Relaxed crystal structures

Hf2BiP (P63/mmc), relaxed in r2SCAN:
{"group": "P6_3/mmc", "cell": {"a": 3.837, "c": 13.338}, "sites": [["Hf", "4f", "1/3", "2/3", 0.598], ["Bi", "2c", "1/3", "2/3", 0.25], ["P", "2a", 0, 0, 0]]}

Na2AuBi (Cmcm), relaxed in r2SCAN:
{"group": "Cmcm", "cell": {"a": 9.438, "b": 7.664, "c": 5.916}, "sites": [["Na", "8g", 0.1789, 0.6748, 0.25], ["Au", "4a", 0, 0, 0], ["Bi", "4c", 0, 0.3061, 0.25]]}

La3Bi3Te2 (I4/mmm), relaxed in r2SCAN:
{"group": "I4/mmm", "cell": {"a": 4.567, "c": 26.57}, "sites": [["La", "2a", 0, 0, 0], ["La", "4e", 0, 0, 0.354], ["Te", "4e", 0, 0, 0.1201], ["Bi", "2b", 0, 0, 0.5], ["Bi", "4d", 0, 0.5, 0.25]]}

CaLa2Bi2Te3 (I4/mmm), relaxed in r2SCAN:
{"group": "I4/mmm", "cell": {"a": 4.51, "c": 26.145}, "sites": [["Ca", "2a", 0, 0, 0], ["La", "4e", 0, 0, 0.358], ["Te", "4e", 0, 0, 0.1171], ["Te", "2b", 0, 0, 0.5], ["Bi", "4d", 0, 0.5, 0.25]]}

La2ScBi3Te2 (I4/mmm), relaxed in r2SCAN:
{"group": "I4/mmm", "cell": {"a": 4.473, "c": 25.531}, "sites": [["Sc", "2a", 0, 0, 0], ["La", "4e", 0, 0, 0.3583], ["Te", "4e", 0, 0, 0.1122], ["Bi", "2b", 0, 0, 0.5], ["Bi", "4d", 0, 0.5, 0.25]]}

La2YBi3Te2 (I4/mmm), relaxed in r2SCAN:
{"group": "I4/mmm", "cell": {"a": 4.508, "c": 26.076}, "sites": [["Y", "2a", 0, 0, 0], ["La", "4e", 0, 0, 0.3558], ["Te", "4e", 0, 0, 0.1163], ["Bi", "2b", 0, 0, 0.5], ["Bi", "4d", 0, 0.5, 0.25]]}

La3Bi2SbTe2 (I4/mmm), relaxed in r2SCAN:
{"group": "I4/mmm", "cell": {"a": 4.553, "c": 26.334}, "sites": [["La", "2a", 0, 0, 0], ["La", "4e", 0, 0, 0.3567], ["Te", "4e", 0, 0, 0.1205], ["Sb", "2b", 0, 0, 0.5], ["Bi", "4d", 0, 0.5, 0.25]]}

LaAc2Bi3Te2 (I4/mmm), relaxed in PBEsol:
{"group": "I4/mmm", "cell": {"a": 4.593, "c": 26.312}, "sites": [["La", "2a", 0, 0, 0], ["Ac", "4e", 0, 0, 0.3563], ["Te", "4e", 0, 0, 0.1194], ["Bi", "2b", 0, 0, 0.5], ["Bi", "4d", 0, 0.5, 0.25]]}

LaAc2Bi3Te2 (I4/mmm), relaxed in r2SCAN:
{"group": "I4/mmm", "cell": {"a": 4.643, "c": 27.122}, "sites": [["La", "2a", 0, 0, 0], ["Ac", "4e", 0, 0, 0.3551], ["Te", "4e", 0, 0, 0.1178], ["Bi", "2b", 0, 0, 0.5], ["Bi", "4d", 0, 0.5, 0.25]]}
